Relaxed point defects in K2GaAlSe4 (I-42m)

Each is one defect in a periodic cell, named by the atoms that it adds and removes. Nearby atoms may have rearranged, and its site needn't be the most stable one. Unless it was free, the lattice is the bulk crystal's, which may come from another functional.

Se in place of one K atom (Al6Ga6K11Se25, charge -3), relaxed in r2SCAN:
48
Lattice="4.0328 4.0328 9.6967 -4.0328 -4.0328 9.6967 8.0655 -8.0655 0" pbc="T T T"
Se 3.089 -2.817 1.512
Se 5.065 -5.774 2
Al -0.008 -0.036 3.195
Ga 3.964 -4.18 3.297
Se 6.785 -6.852 4.841
Se 1.3 -1.312 4.804
Se 5.279 -2.78 4.881
Se 2.617 -5.219 5.016
K 8.012 -3.983 6.328
K -0.129 -3.841 6.414
Al 3.999 -3.965 6.53
K 4.082 -0.059 6.458
Ga 0.012 -0.029 6.456
K 3.918 -7.949 6.825
Se 1.038 -6.346 7.831
Se 5.349 -5.184 8.094
Se 2.775 -2.622 8.125
Se -1.268 -1.269 8.09
Se 1.318 1.253 8.059
Se 7.134 -1.229 8.207
Ga 12.061 -4.061 9.627
Se 3.114 -8.175 9.687
Al 0.793 -8.094 9.723
K -0.025 -4.01 9.677
Ga 4.016 -4.003 9.742
K 8.067 -4.04 9.725
Al 0.013 0.005 9.664
K 4.37 0.001 9.693
Se 1.321 -1.28 11.243
Se 6.817 -6.789 11.271
Se -2.735 -2.886 11.279
Se 2.78 2.668 11.307
Se 2.676 -5.148 11.366
Se 5.307 -2.714 11.368
K 3.932 -8.115 12.567
K -0.032 -4.142 12.895
Al 3.929 -3.921 12.941
Ga 0 -0.044 12.859
K 4.067 0 12.906
K 7.917 -4.21 13.161
Se -1.312 -1.388 14.415
Se 5.181 -5.225 14.53
Se 2.589 -2.663 14.484
Se 1.213 1.199 14.554
Al -0.068 -0.18 16.093
Ga 3.957 -3.84 16.169
Se 6.695 -7.019 17.623
Se 1.284 -1.35 17.719

Se in place of one K atom (Al6Ga6K11Se25, charge +2, atomic moments summing to 0.7 μB), loosely relaxed in r2SCAN:
48
Lattice="4.0328 4.0328 9.6967 -4.0328 -4.0328 9.6967 8.0655 -8.0655 0" pbc="T T T"
Se 5.222 -5.401 1.523
Se 2.768 -2.717 1.592
Al 7.849 -8.048 3.249
Ga 3.913 -3.775 3.411
Se 1.299 -1.153 4.667
Se 6.677 -6.755 4.83
Se 2.789 -5.275 4.861
Se 5.357 -2.673 4.894
Ga 8.068 -8.055 6.415
K 7.981 -4.111 6.396
K 0.089 -3.979 6.434
K 3.997 0.009 6.447
Al 4.089 -4.026 6.515
K 4.067 -8.099 6.823
Se -1.211 -1.322 8.042
Se 1.287 1.279 8.039
Se 1.323 -6.764 8.142
Se 5.342 -5.339 8.07
Se 2.794 -2.734 8.065
Se 6.751 -1.264 8.062
Ga 3.858 3.788 9.526
K 7.951 -4.139 9.667
K 0.134 -4.004 9.657
Ga 4.097 -4.049 9.695
K 3.998 -0.071 9.677
Al -0.005 -0.006 9.654
Se 3.266 -8.965 10.241
Se 4.874 -10.568 11.102
Se 6.8 -6.791 11.258
Se 10.763 -5.359 11.303
Se 5.381 -2.73 11.332
Se 1.29 -1.297 11.258
Se 2.813 -5.244 11.366
K 0.168 -3.951 12.938
Ga 0.038 0.028 12.863
K 4.02 -0.027 12.904
K 4.229 -7.77 12.98
K 8.001 -4.134 13.046
Al 4.1 -3.969 12.969
Se -1.25 -1.297 14.477
Se 1.329 1.267 14.536
Se 5.367 -5.253 14.604
Se 2.802 -2.677 14.562
Al 0.084 -0.079 16.041
Ga 4.049 -3.989 16.174
Se 6.617 -7.031 17.621
Se 1.338 -1.313 17.74
Al 3.923 -3.952 19.279

Se in place of one K atom (Al6Ga6K11Se25, charge -2, atomic moments summing to 0.7 μB), relaxed in r2SCAN:
48
Lattice="4.0328 4.0328 9.6967 -4.0328 -4.0328 9.6967 8.0655 -8.0655 0" pbc="T T T"
Se 2.973 -2.828 1.568
Se 5.103 -5.783 1.991
Al 0.008 -0.031 3.203
Ga 3.997 -4.157 3.329
Se 6.801 -6.846 4.842
Se 1.327 -1.295 4.805
Se 5.311 -2.789 4.885
Se 2.663 -5.248 4.979
K 8.046 -4.018 6.289
K -0.114 -3.793 6.403
Al 4.011 -3.995 6.53
K 4.108 -0.06 6.461
Ga 0.033 -0.026 6.461
K 4.044 -8.054 6.792
Se 1.193 -6.269 7.728
Se 5.335 -5.226 8.114
Se 2.786 -2.647 8.12
Se -1.246 -1.272 8.104
Se 1.329 1.249 8.071
Se 7.044 -1.2 8.167
Se 2.643 -7.935 9.488
Ga 4.016 3.957 9.64
K 8.066 -4.088 9.697
K -0.006 -4.041 9.68
Al 0.034 -0.004 9.682
K 4.227 -0.006 9.698
Ga 4.03 -3.994 9.756
Al 0.399 -8.279 9.894
Se 6.818 -6.792 11.272
Se -2.75 -2.853 11.263
Se 1.331 -1.291 11.267
Se 2.785 2.666 11.326
Se 2.69 -5.114 11.414
Se 5.344 -2.711 11.366
K 3.927 -8.068 12.379
K -0.015 -4.083 12.911
Ga 0.009 -0.039 12.875
K 4.086 -0.01 12.918
Al 3.989 -3.909 12.973
K 7.937 -4.232 13.132
Se -1.294 -1.367 14.446
Se 2.66 -2.656 14.532
Se 5.229 -5.246 14.551
Se 1.226 1.212 14.563
Al -0.033 -0.165 16.114
Ga 4.054 -3.836 16.177
Se 6.719 -7.019 17.665
Se 1.317 -1.361 17.729

Se in place of one Al atom (Al5Ga6K12Se25, charge +3), loosely relaxed in r2SCAN:
48
Lattice="4.0328 4.0328 9.6967 -4.0328 -4.0328 9.6967 8.0655 -8.0655 0" pbc="T T T"
Se 5.301 -5.318 1.572
Se 2.711 -2.709 1.613
Se 0.189 -0.156 3.091
Ga 4.027 -4.033 3.181
Se 7.011 -7.016 4.766
Se 2.756 -5.348 4.794
Se 5.348 -2.769 4.791
Se 1.599 -1.609 5.556
Al 3.98 -3.985 6.311
K 3.957 -8.068 6.449
K 8.061 -3.986 6.445
K -0.167 -4.217 6.476
K 4.213 0.153 6.469
Ga 0.092 -0.099 6.694
Se 2.519 -2.517 7.563
Se 5.229 -5.239 7.987
Se 1.248 -6.766 8.093
Se 6.752 -1.26 8.098
Se 6.697 -9.32 8.229
Se 9.317 -6.719 8.217
K 3.876 -8.029 9.659
K 0.123 -4.033 9.672
K 8.028 -3.89 9.658
K 4.023 -0.11 9.672
Al 8.028 0.028 9.691
Al 8.008 -8.013 9.782
Ga 4.434 -4.439 10.039
Se 5.247 -10.786 11.209
Se 10.81 -5.22 11.25
Se 6.715 -6.711 11.318
Se 1.248 -1.247 11.321
Se 2.761 -5.344 11.387
Se 5.339 -2.763 11.38
K 4.03 -8.024 12.923
Ga 8.026 -8.031 12.936
K 8.013 -4.038 12.93
K 0.029 -4.037 12.956
Al 4.029 -4.03 13.026
K 4.041 -0.021 12.961
Se 6.743 -9.346 14.521
Se 9.336 -6.753 14.527
Se 2.733 -2.734 14.533
Se 5.314 -5.329 14.564
Al 8.028 -8.042 16.085
Ga 4.019 -4.035 16.175
Se 6.71 -6.724 17.661
Se 1.246 -1.259 17.727
Ga 8.003 -7.999 19.163

Se in place of one Al atom (Al5Ga6K12Se25, charge +2, atomic moments summing to 0.6 μB), loosely relaxed in r2SCAN:
48
Lattice="4.0328 4.0328 9.6967 -4.0328 -4.0328 9.6967 8.0655 -8.0655 0" pbc="T T T"
Se 5.322 -5.335 1.557
Se 2.728 -2.733 1.563
Se 8.062 -8.028 3.081
Ga 4.029 -4.041 3.149
Se 2.742 -5.341 4.761
Se 5.337 -2.759 4.754
Se 6.857 -6.874 5.047
Se 1.529 -1.535 5.524
Al 3.959 -3.966 6.278
K 3.974 -8.077 6.457
K -0.161 -4.208 6.458
K 8.067 -3.984 6.456
K 4.204 0.152 6.456
Ga 0.027 -0.035 6.725
Se 2.502 -2.5 7.52
Se 5.204 -5.213 7.975
Se 1.271 -6.785 8.075
Se 6.774 -1.277 8.08
Se 6.729 -9.351 8.278
Se 9.341 -6.739 8.272
K 3.934 -8.071 9.664
K 0.155 -4.036 9.661
K 8.068 -3.942 9.666
K 4.024 -0.145 9.663
Al 8.03 -8.036 9.821
Ga 4.417 -4.426 10.032
Se -2.714 -2.727 11.107
Se 2.751 2.752 11.155
Se 6.721 -6.719 11.345
Se 2.767 -5.366 11.391
Se 5.352 -2.77 11.383
Se 1.264 -1.267 11.372
K 4.031 -8.131 12.928
K -0.111 -4.058 12.945
K 8.114 -4.034 12.933
K 4.053 0.107 12.948
Ga 8.029 -8.036 12.965
Al 4.034 -4.039 13.015
Se 6.742 -9.346 14.546
Se 9.34 -6.752 14.546
Se 5.325 -5.335 14.547
Se 2.738 -2.742 14.517
Al 8.04 -8.048 16.105
Ga 4.029 -4.039 16.154
Se 6.733 -6.739 17.669
Se 1.266 -1.278 17.708
Ga 8.034 -8.026 19.196
Al 4.02 -4.028 19.368

K in place of one Se atom (Al6Ga6K13Se23, charge +3), relaxed in r2SCAN:
48
Lattice="4.0328 4.0328 9.6967 -4.0328 -4.0328 9.6967 8.0655 -8.0655 0" pbc="T T T"
Se 5.418 -5.258 1.595
Se 2.814 -2.646 1.594
Ga 4.101 -3.967 3.22
Al -0.939 -0.945 3.96
Se 6.738 -6.842 4.831
Se 2.818 -5.249 4.836
Se 1.224 -1.342 4.837
Se 5.361 -2.713 4.875
K 4.016 -7.946 6.447
K 0.124 -4.058 6.447
Al 4.077 -3.993 6.459
K 8.055 -3.933 6.466
K 4.138 -0.014 6.465
Ga 0.079 0.076 6.499
Se 5.374 -5.275 8.042
Se 2.797 -2.693 8.04
Se 1.33 -6.745 8.067
Se -1.195 -1.196 8.108
Se 6.851 -1.215 8.1
Se 1.388 1.376 8.167
Ga 3.254 3.25 9.129
K 3.99 -7.809 9.624
K 0.259 -4.08 9.621
Al 0.068 -8.002 9.693
Ga 4.099 -3.97 9.654
K 7.909 -3.919 9.7
K 4.149 -0.162 9.701
Al 0.049 0.044 9.734
Se 6.751 -6.789 11.279
Se 10.652 -5.472 11.343
Se 2.835 -5.231 11.308
Se 5.361 -2.711 11.301
Se 1.275 -1.325 11.28
K -3.047 -3.045 11.731
Ga 0.028 0.025 12.817
Al 4.103 -3.967 12.935
K 7.894 -3.874 12.887
K 4.196 -0.175 12.885
K 3.958 -7.763 12.983
K 0.304 -4.113 12.984
Se 1.382 1.37 14.433
Se 5.377 -5.265 14.535
Se 2.807 -2.689 14.535
Se -1.195 -1.194 14.502
Al 0.065 0.061 16.123
Ga 4.078 -3.991 16.153
Se 6.758 -6.813 17.734
Se 1.253 -1.316 17.733

K in place of one Se atom (Al6Ga6K13Se23, charge -3), relaxed in r2SCAN:
48
Lattice="4.0328 4.0328 9.6967 -4.0328 -4.0328 9.6967 8.0655 -8.0655 0" pbc="T T T"
Se 2.726 -2.766 1.548
Se 5.297 -5.341 1.562
Al 8.236 -7.861 3.233
Ga 3.976 -4.08 3.168
Se 2.693 -5.365 4.759
Se 5.249 -2.792 4.797
Se 6.654 -6.814 4.998
Se 1.234 -1.396 4.981
Al 3.961 -4.089 6.381
K 3.982 -8.146 6.466
Ga 7.991 -8.137 6.518
K 8.135 -4.151 6.501
K -0.025 -4.126 6.467
K 3.915 0.011 6.494
Se 1.229 -6.857 8.024
Se 5.256 -5.342 7.954
Se 2.722 -2.797 7.98
Se 6.761 -1.341 8.054
Se 1.282 1.273 8.071
Se 6.76 -9.368 8.236
K 3.894 -8.043 9.576
K 0.016 -4.14 9.579
Ga 4.041 -4.041 9.615
Al 8.023 -0.048 9.646
Al 8.097 -7.993 9.704
K 8.223 -4.109 9.708
K 3.942 0.112 9.714
Ga -3.626 -3.738 9.837
Se 6.522 -6.645 10.905
Se 1.355 -1.466 11.003
Se 2.734 -5.322 11.274
Se 5.307 -2.758 11.264
Se 2.846 2.836 11.369
K 6.315 -9.757 11.591
Al 4.039 -4.039 12.849
K 8.221 -4.349 12.943
K 3.722 0.155 12.949
K 3.87 -8.049 13.019
K -0.001 -4.151 12.999
Ga 8.257 -7.762 13.066
Se 5.282 -5.362 14.456
Se 2.724 -2.804 14.455
Se -1.289 -1.319 14.74
Se 1.463 1.383 15.099
Ga 3.973 -4.107 16.085
Al 0.015 -0.052 16.309
Se 6.688 -6.786 17.742
Se 1.324 -1.49 17.704

K in place of one Se atom (Al6Ga6K13Se23, charge +2, atomic moments summing to 0.6 μB), relaxed in r2SCAN:
48
Lattice="4.0328 4.0328 9.6967 -4.0328 -4.0328 9.6967 8.0655 -8.0655 0" pbc="T T T"
Se 5.392 -5.268 1.587
Se 2.806 -2.673 1.587
Ga 4.07 -3.999 3.212
Al -0.987 -0.99 3.917
Se 2.784 -5.283 4.822
Se 6.645 -6.928 4.895
Se 5.333 -2.745 4.875
Se 1.137 -1.43 4.898
K 3.952 -8.016 6.433
K 0.052 -4.12 6.434
Al 4.041 -4.03 6.452
K 8.064 -4.018 6.452
K 4.055 -0.004 6.451
Ga -0.044 -0.046 6.569
Se 1.308 -6.765 8.049
Se 5.354 -5.297 8.027
Se 2.776 -2.712 8.025
Se 6.826 -1.239 8.083
Se 1.272 1.263 8.066
Se -1.343 -1.344 8.154
K 3.985 -7.918 9.599
K 0.152 -4.084 9.599
Ga 4.1 -3.968 9.62
Ga -3.935 -3.936 9.555
Al 0.047 -8.022 9.674
K 8.1 -4.011 9.657
Al -0.016 -0.022 9.656
K 4.059 0.032 9.659
Se 6.736 -6.805 11.24
Se 5.371 -2.702 11.245
Se 1.259 -1.339 11.241
Se 2.832 -5.236 11.26
Se 2.784 2.786 11.285
K -2.881 -2.891 12.422
K 7.9 -3.901 12.845
K 4.169 -0.17 12.844
Ga 0.027 0.024 12.778
K 3.901 -7.721 12.941
K 0.35 -4.175 12.944
Al 4.107 -3.963 12.879
Se 1.349 1.341 14.396
Se 5.351 -5.277 14.493
Se 2.795 -2.716 14.492
Se -1.188 -1.187 14.493
Ga 4.053 -4.016 16.132
Al 0.046 0.045 16.153
Se 6.782 -6.741 17.651
Se 1.323 -1.288 17.652

K in place of one Se atom (Al6Ga6K13Se23, charge -2, atomic moments summing to 0.5 μB), loosely relaxed in r2SCAN:
48
Lattice="4.0328 4.0328 9.6967 -4.0328 -4.0328 9.6967 8.0655 -8.0655 0" pbc="T T T"
Se 5.311 -5.338 1.569
Se 2.732 -2.761 1.559
Ga 3.996 -4.066 3.176
Al -0.034 -0.044 3.259
Se 2.71 -5.352 4.762
Se 5.272 -2.778 4.805
Se 6.725 -6.819 4.881
Se 1.247 -1.353 4.888
Al 3.98 -4.075 6.38
K 3.995 -8.128 6.456
K -0.021 -4.11 6.466
K 8.138 -4.11 6.498
Ga -0.046 -0.05 6.509
K 3.962 0.032 6.504
Se 1.245 -6.833 8.036
Se 5.277 -5.323 7.951
Se 2.737 -2.78 7.967
Se 6.762 -1.322 8.074
Se 1.29 1.283 8.056
Se 6.763 -9.367 8.185
K 3.899 -8.008 9.557
K 0.059 -4.144 9.57
Ga 4.046 -4.027 9.608
Al 8.093 -8.007 9.684
K 8.155 -4.099 9.692
Al 8.042 -0.032 9.656
K 3.955 0.059 9.705
Ga -3.707 -3.773 9.894
Se 6.511 -6.678 10.883
Se 1.329 -1.492 10.971
Se 2.752 -5.307 11.264
Se 5.316 -2.755 11.26
Se 2.753 2.745 11.363
K 6.282 -9.791 11.651
K 8.108 -4.338 12.923
Al 4.046 -4.028 12.858
K 3.732 0.036 12.935
K 3.895 -7.934 12.994
K 0.109 -4.14 12.989
Ga 8.251 -7.784 13.061
Se 5.282 -5.339 14.479
Se 2.741 -2.796 14.481
Se -1.302 -1.34 14.777
Se 1.455 1.388 15.089
Ga 3.988 -4.089 16.116
Al 0.017 -0.036 16.318
Se 6.73 -6.794 17.817
Se 1.305 -1.406 17.816

Ga in place of one Se atom (Al6Ga7K12Se23, charge +1), relaxed in r2SCAN:
48
Lattice="4.0328 4.0328 9.6967 -4.0328 -4.0328 9.6967 8.0655 -8.0655 0" pbc="T T T"
Se 5.383 -5.282 1.595
Se 2.797 -2.685 1.591
Ga 4.068 -4.001 3.23
Al -0.172 -0.175 3.685
Se 2.783 -5.285 4.84
Se 5.332 -2.744 4.874
Se 6.673 -6.813 5.075
Se 1.251 -1.4 5.074
K 3.973 -8.107 6.454
K -0.041 -4.1 6.454
K 8.034 -4.071 6.469
Al 4.043 -4.029 6.473
K 3.996 -0.036 6.468
Ga -0.049 -0.052 6.666
Se 1.299 -6.775 8.057
Se 5.337 -5.299 8.073
Se 2.775 -2.729 8.07
Se 6.815 -1.252 8.104
Se -1.347 -1.348 8.234
Se 1.268 1.261 8.183
Ga -3.826 -3.828 9.26
K 4.001 -7.908 9.649
K 0.165 -4.068 9.648
Al 0.042 -8.032 9.682
Ga 4.085 -3.982 9.692
K 8.108 -4.001 9.695
K 4.07 0.037 9.696
Al -0.021 -0.026 9.754
Se 6.751 -6.778 11.298
Se 2.8 -5.267 11.318
Se 5.36 -2.711 11.316
Se 1.287 -1.324 11.3
Ga -3.144 -3.148 11.427
Se 2.978 2.976 11.361
Al 4.079 -3.99 12.916
K 8.056 -4.009 12.92
Ga -0.023 -0.026 12.875
K 4.063 -0.013 12.919
K 3.993 -7.945 12.971
K 0.122 -4.078 12.97
Se -1.348 -1.348 14.428
Se 5.328 -5.305 14.509
Se 2.767 -2.738 14.509
Se 1.272 1.264 14.459
Al -0.052 -0.052 15.966
Ga 4.036 -4.033 16.136
Se 6.714 -6.792 17.523
Se 1.27 -1.357 17.524

Ga in place of one Se atom (Al6Ga7K12Se23, charge +3), loosely relaxed in r2SCAN:
48
Lattice="4.0328 4.0328 9.6967 -4.0328 -4.0328 9.6967 8.0655 -8.0655 0" pbc="T T T"
Se 5.379 -5.32 1.629
Se 2.822 -2.749 1.596
Ga 7.725 -6.711 1.944
Ga 4.077 -3.984 3.278
Al -0.789 -0.959 3.962
Se 6.798 -6.86 4.812
Se 2.83 -5.285 4.878
Se 5.378 -2.728 4.863
Se 1.312 -1.385 4.889
K 4.181 -0.036 6.439
K 4.051 -7.96 6.469
K 0.158 -4.082 6.477
Al 4.098 -3.997 6.48
K 8.107 -3.944 6.456
Ga 0.194 0.066 6.51
Se 6.92 -9.204 8.094
Se 1.348 -6.766 8.091
Se 5.382 -5.291 8.054
Se 2.793 -2.72 8.058
Se 6.872 -1.253 8.078
Se 1.479 1.404 8.17
Ga 3.403 3.26 9.086
Al 0.062 -8.031 9.659
K 4.095 -7.874 9.668
K 0.113 -4.027 9.673
Ga 4.059 -4.025 9.676
K 7.911 -3.933 9.683
K 4.186 -0.201 9.687
Al 0.112 0.081 9.733
Se 6.846 -6.715 11.268
Se 2.775 -5.267 11.324
Se 10.675 -5.269 11.331
Se 5.344 -2.768 11.31
Se 1.359 -1.272 11.268
Ga 0.086 0.052 12.806
K 0.077 -4.033 12.931
Al 4.061 -4.008 12.937
K 7.882 -3.919 12.92
K 4.21 -0.226 12.902
K 4.118 -7.759 12.971
Se 1.472 1.395 14.42
Se 5.388 -5.262 14.544
Se 2.784 -2.712 14.534
Se -1.131 -1.14 14.505
Ga 4.09 -3.986 16.147
Al 0.164 0.073 16.098
Se 6.839 -6.811 17.718
Se 1.35 -1.364 17.669

Ga in place of one Se atom (Al6Ga7K12Se23, charge -1), relaxed in r2SCAN:
48
Lattice="4.0328 4.0328 9.6967 -4.0328 -4.0328 9.6967 8.0655 -8.0655 0" pbc="T T T"
Se 5.37 -5.275 1.591
Se 2.759 -2.76 1.587
Ga 4.045 -4.038 3.222
Al 0.232 -0.058 3.279
Se 2.779 -5.33 4.849
Se 6.826 -6.853 4.885
Se 5.296 -2.745 4.865
Se 1.313 -1.461 4.988
K 4.049 -8.153 6.449
K -0.054 -4.088 6.448
K 8.095 -4.112 6.469
Al 4.018 -4.031 6.464
Ga -0.015 -0.086 6.502
K 3.989 -0.034 6.467
Se 6.714 -9.362 8.149
Se 1.267 -6.777 8.063
Se 5.34 -5.277 8.056
Se 2.734 -2.753 8.072
Se 6.812 -1.296 8.081
Se 1.259 1.216 8.13
K 4.001 -7.882 9.631
Al 7.991 -8.07 9.722
K -0.059 -4.082 9.652
Ga -3.676 -3.97 9.676
Ga 4.064 -3.986 9.684
K 8.261 -4.035 9.694
K 3.987 0.087 9.698
Se 6.822 -6.665 11.3
Se 2.749 -5.234 11.312
Se 5.341 -2.707 11.304
Se 1.152 -1.36 11.306
Se 2.865 2.806 11.334
Ga 5.162 -10.387 11.38
Ga 7.995 -8.054 12.922
Al 4.062 -3.98 12.905
K 8.233 -4.036 12.919
K 3.973 0.043 12.91
K 3.986 -7.863 12.982
K -0.069 -4.085 12.963
Se 6.725 -9.356 14.523
Se 5.343 -5.265 14.5
Se 2.737 -2.755 14.497
Se 1.269 1.226 14.531
Ga 4.022 -4.034 16.132
Al -0.014 -0.064 16.143
Se 1.314 -1.444 17.59
Se 6.805 -6.834 17.69
Al 4.048 -4.038 19.373

Ga in place of one Se atom (Al6Ga7K12Se23, charge -3), loosely relaxed in r2SCAN:
48
Lattice="4.0328 4.0328 9.6967 -4.0328 -4.0328 9.6967 8.0655 -8.0655 0" pbc="T T T"
Se 5.35 -5.31 1.584
Se 2.724 -2.728 1.569
Al 0.201 0.168 3.069
Ga 3.963 -4.092 3.221
Se 6.736 -6.782 4.895
Se 2.693 -5.361 4.947
Se 5.272 -2.787 4.875
Se 1.287 -1.347 4.901
Ga -0.049 -0.054 6.443
K 4.037 -8.149 6.45
Al 4.005 -4.053 6.477
K 8.066 -4.119 6.454
K -0.087 -4.038 6.462
K 3.962 0.007 6.453
Se 1.256 -6.807 8.086
Se 5.317 -5.32 8.074
Se 2.751 -2.744 8.084
Se -1.314 -1.32 8.116
Se 6.772 -1.293 8.077
Se 1.214 1.204 8.138
K 4.02 -8.122 9.65
K -0.047 -4.057 9.662
K 8.305 -4.062 9.687
Ga 4.063 -4.009 9.694
Al 8.043 -0.015 9.707
K 3.993 0.209 9.685
Al -0.079 -0.087 9.757
Ga 4.293 -11.825 9.886
Se 6.831 -6.698 11.307
Se 2.774 -5.296 11.316
Se 5.355 -2.732 11.314
Ga -2.397 -2.41 11.336
Se 1.362 -1.252 11.313
Se 2.769 2.754 11.377
K 4.007 -8.112 12.939
K -0.048 -4.069 12.943
Al 4.062 -4.014 12.902
K 8.222 -4.044 12.925
Ga -0.02 -0.02 12.91
K 4.02 0.13 12.93
Se 6.767 -9.357 14.526
Se 5.313 -5.316 14.494
Se 2.759 -2.758 14.49
Se 1.256 1.247 14.543
Ga 4.022 -4.049 16.138
Al -0.032 -0.034 16.181
Se 6.689 -6.766 17.595
Se 1.288 -1.38 17.606

Ga in place of one Se atom (Al6Ga7K12Se23, charge +2, atomic moments summing to 0.6 μB), relaxed in r2SCAN:
48
Lattice="4.0328 4.0328 9.6967 -4.0328 -4.0328 9.6967 8.0655 -8.0655 0" pbc="T T T"
Se 5.418 -5.294 1.596
Se 2.823 -2.704 1.585
Ga 8.53 -7.246 2.489
Ga 4.105 -3.999 3.213
Al -1.027 -1.045 3.999
Se 2.816 -5.271 4.831
Se 5.364 -2.72 4.846
Se 1.173 -1.362 4.83
Se 6.662 -6.907 4.859
K 0.101 -4.103 6.444
Al 4.08 -4.002 6.445
K 8.062 -3.975 6.444
K 4.121 -0.011 6.448
K 3.953 -7.996 6.456
Ga 0.033 0.013 6.544
Se 5.362 -5.292 8.031
Se 2.794 -2.704 8.021
Se 1.333 1.314 8.047
Se 1.328 -6.763 8.069
Se -1.272 -1.29 8.116
Se 6.852 -1.241 8.091
Ga 4.194 -11.936 9.563
K 4.052 -7.941 9.648
K 0.147 -4.046 9.637
Ga 4.069 -3.999 9.639
Al 0.041 0.023 9.646
Al 0.076 -8.035 9.684
K 8.092 -3.982 9.659
K 4.112 0.028 9.663
Se 6.804 -6.748 11.224
Se 1.328 -1.284 11.227
Se 2.793 -5.262 11.285
Se 10.849 -5.24 11.347
Se 5.341 -2.732 11.264
Ga 0.02 0.006 12.767
K 4.033 -7.836 12.924
K 0.139 -4.057 12.916
Al 4.066 -3.993 12.895
K 7.87 -3.902 12.858
K 4.195 -0.196 12.859
Se 1.345 1.319 14.42
Se 5.35 -5.279 14.504
Se 2.781 -2.718 14.509
Se -1.193 -1.198 14.484
Ga 4.069 -4.001 16.142
Al 0.029 0.018 16.162
Se 6.808 -6.724 17.675
Se 1.358 -1.254 17.69

Ga in place of one Se atom (Al6Ga7K12Se23, charge -2, atomic moments summing to 0.5 μB), relaxed in r2SCAN:
48
Lattice="4.0328 4.0328 9.6967 -4.0328 -4.0328 9.6967 8.0655 -8.0655 0" pbc="T T T"
Se 5.316 -5.309 1.591
Se 2.759 -2.747 1.589
Al 0.155 0.132 3.145
Ga 4.021 -4.045 3.218
Se 6.739 -6.789 4.889
Se 2.743 -5.321 4.854
Se 5.298 -2.77 4.858
Se 1.283 -1.348 4.901
K 4.04 -8.141 6.448
K 8.078 -4.118 6.465
K -0.076 -4.035 6.455
Al 4.018 -4.047 6.461
Ga -0.044 -0.05 6.459
K 3.957 0.01 6.464
Se 6.747 -9.38 8.122
Se 1.267 -6.804 8.071
Se 5.308 -5.325 8.06
Se 2.747 -2.754 8.064
Se 6.778 -1.289 8.077
Se 1.222 1.213 8.141
K 4.025 -8.095 9.66
K 8.245 -4.078 9.692
K -0.026 -4.04 9.666
Ga 4.052 -4.018 9.685
Al 8.053 -0.013 9.681
K 3.988 0.169 9.694
Ga -3.805 -3.812 9.798
Al -0.073 -0.074 9.754
Ga 5.627 -10.501 11.338
Se 6.818 -6.713 11.316
Se 2.765 -5.301 11.311
Se 5.337 -2.742 11.305
Se 1.344 -1.26 11.316
Se 2.781 2.774 11.356
K 4.033 -8.088 12.949
K 8.201 -4.07 12.922
Al 4.054 -4.018 12.901
Ga -0.021 -0.022 12.921
K 3.998 0.121 12.924
K -0.027 -4.036 12.951
Se 5.311 -5.317 14.497
Se 2.757 -2.757 14.494
Se 6.773 -9.355 14.551
Se 1.256 1.247 14.555
Ga 4.021 -4.049 16.132
Al -0.024 -0.027 16.192
Se 6.705 -6.773 17.649
Se 1.291 -1.37 17.649

Ga in place of one K atom (Al6Ga7K11Se24, charge +2), relaxed in r2SCAN:
48
Lattice="4.0328 4.0328 9.6967 -4.0328 -4.0328 9.6967 8.0655 -8.0655 0" pbc="T T T"
Se 5.791 -4.789 1.214
Se 2.769 -2.784 1.664
Ga 4.214 -3.946 3.23
Al 0.054 -0.052 3.247
Se 2.908 -5.441 4.682
Se 6.823 -6.829 4.835
Se 1.341 -1.346 4.846
Se 5.444 -2.901 5.011
Al 3.967 -4.212 6.435
K 8.222 -4.217 6.382
K -0.06 -3.919 6.434
Ga 0.032 -0.063 6.464
K 4.036 -0.005 6.461
K 4.125 -8.343 6.628
Se 1.068 -6.591 8.009
Se 2.788 -2.746 7.958
Se 6.814 -1.359 8.108
Se -1.252 -1.29 8.106
Se 1.296 1.24 8.083
Se 4.829 -5.74 8.415
Ga 2.819 -6.807 9.668
K 8.214 -4.137 9.703
K -0.151 -3.894 9.692
Ga 3.968 -3.811 9.719
Al 0.014 -0.024 9.699
K 3.962 0.082 9.694
Ga 4.063 3.998 9.695
Se 6.864 -6.779 11.32
Se 2.576 -5.062 11.344
Se -2.735 -2.818 11.321
Se 5.416 -2.767 11.298
Se 1.338 -1.323 11.28
Se 2.789 2.725 11.34
K 4.311 -8.184 12.758
Ga 0.071 -0.032 12.919
K 4.048 -0.005 12.925
K 8.233 -4.208 13.015
K -0.096 -3.988 12.96
Al 4.211 -4.008 12.97
Se 5.39 -5.415 14.5
Se 2.818 -2.812 14.513
Se -1.201 -1.343 14.532
Se 1.337 1.195 14.58
Ga 3.968 -4.265 16.043
Al 0.043 -0.09 16.169
Se 6.788 -6.887 17.739
Se 1.334 -1.359 17.781
Al 3.897 -3.926 19.315

Ga in place of one K atom (Al6Ga7K11Se24, charge +1, atomic moments summing to 0.6 μB), relaxed in r2SCAN:
48
Lattice="4.0328 4.0328 9.6967 -4.0328 -4.0328 9.6967 8.0655 -8.0655 0" pbc="T T T"
Se 5.493 -5.131 1.464
Se 2.731 -2.756 1.637
Ga 4.107 -4.011 3.223
Al 0.048 -0.043 3.231
Se 6.825 -6.824 4.829
Se 2.824 -5.374 4.792
Se 1.329 -1.331 4.834
Se 5.382 -2.816 4.897
K 8.116 -4.167 6.401
Al 4.021 -4.096 6.437
K -0.015 -3.978 6.436
Ga 0.036 -0.054 6.463
K 4.038 0.003 6.456
K 4.149 -8.237 6.633
Se 2.765 -2.723 8.003
Se 1.179 -6.717 8.1
Se -1.242 -1.303 8.095
Se 6.8 -1.32 8.091
Se 1.292 1.253 8.085
Se 5.147 -5.463 8.175
Ga 3.131 -7.153 9.697
K 8.156 -4.095 9.693
Ga -4.016 -4.036 9.693
K -0.091 -3.948 9.688
Ga 4.038 -3.889 9.661
Al 0.001 -0.017 9.692
Al 7.958 0.018 9.701
K 3.981 0.058 9.689
Se 6.825 -6.776 11.301
Se 2.691 -5.193 11.289
Se -2.721 -2.81 11.318
Se 5.374 -2.764 11.312
Se 1.314 -1.31 11.286
Se 2.776 2.738 11.326
K 4.215 -8.187 12.752
K -0.046 -4.017 12.944
Ga 0.034 -0.018 12.914
K 4.037 -0.007 12.92
K 8.188 -4.097 12.987
Al 4.167 -4.046 12.954
Se 5.389 -5.397 14.517
Se 2.816 -2.81 14.517
Se -1.234 -1.314 14.54
Se 1.312 1.229 14.562
Ga 4.033 -4.183 16.097
Al 0.02 -0.044 16.162
Se 6.783 -6.833 17.748
Se 1.312 -1.319 17.765
